Relaxed crystal structures

Na5Y4Si4O16F (I-4), relaxed in r2SCAN:
{"group": "I-4", "cell": {"a": 11.552, "c": 5.401}, "sites": [["Na", "2a", 0, 0, 0], ["Na", "8g", 0.0891, 0.3946, 0.4888], ["Y", "8g", 0.1154, 0.8176, 0.476], ["Si", "8g", 0.1037, 0.2472, 0.9887], ["O", "8g", 0.0338, 0.2076, 0.7409], ["O", "8g", 0.0485, 0.1853, 0.2315], ["O", "8g", 0.1091, 0.3874, 0.0184], ["O", "8g", 0.2036, 0.7638, 0.0661], ["F", "2b", 0, 0, 0.5]]}

BaY2Si2O7F2 (P-1), relaxed in r2SCAN:
{"group": "P-1", "cell": {"a": 5.169, "b": 6.844, "c": 11.745, "alpha": 92.94, "beta": 102.14, "gamma": 111.46}, "sites": [["Ba", "2i", 0.0938, 0.3801, 0.2496], ["Y", "2i", 0.173, 0.2017, 0.624], ["Y", "2i", 0.3165, 0.1949, 0.9559], ["Si", "2i", 0.2724, 0.9321, 0.218], ["Si", "2i", 0.3721, 0.7516, 0.5657], ["O", "2i", 0.0211, 0.2737, 0.7909], ["O", "2i", 0.1269, 0.8531, 0.5559], ["O", "2i", 0.1723, 0.0588, 0.1168], ["O", "2i", 0.2949, 0.5541, 0.6401], ["O", "2i", 0.3173, 0.0688, 0.3476], ["O", "2i", 0.4252, 0.703, 0.4395], ["O", "2i", 0.4476, 0.1179, 0.7846], ["F", "2i", 0.2858, 0.8257, 0.9458], ["F", "2i", 0.3461, 0.4817, 0.0706]]}
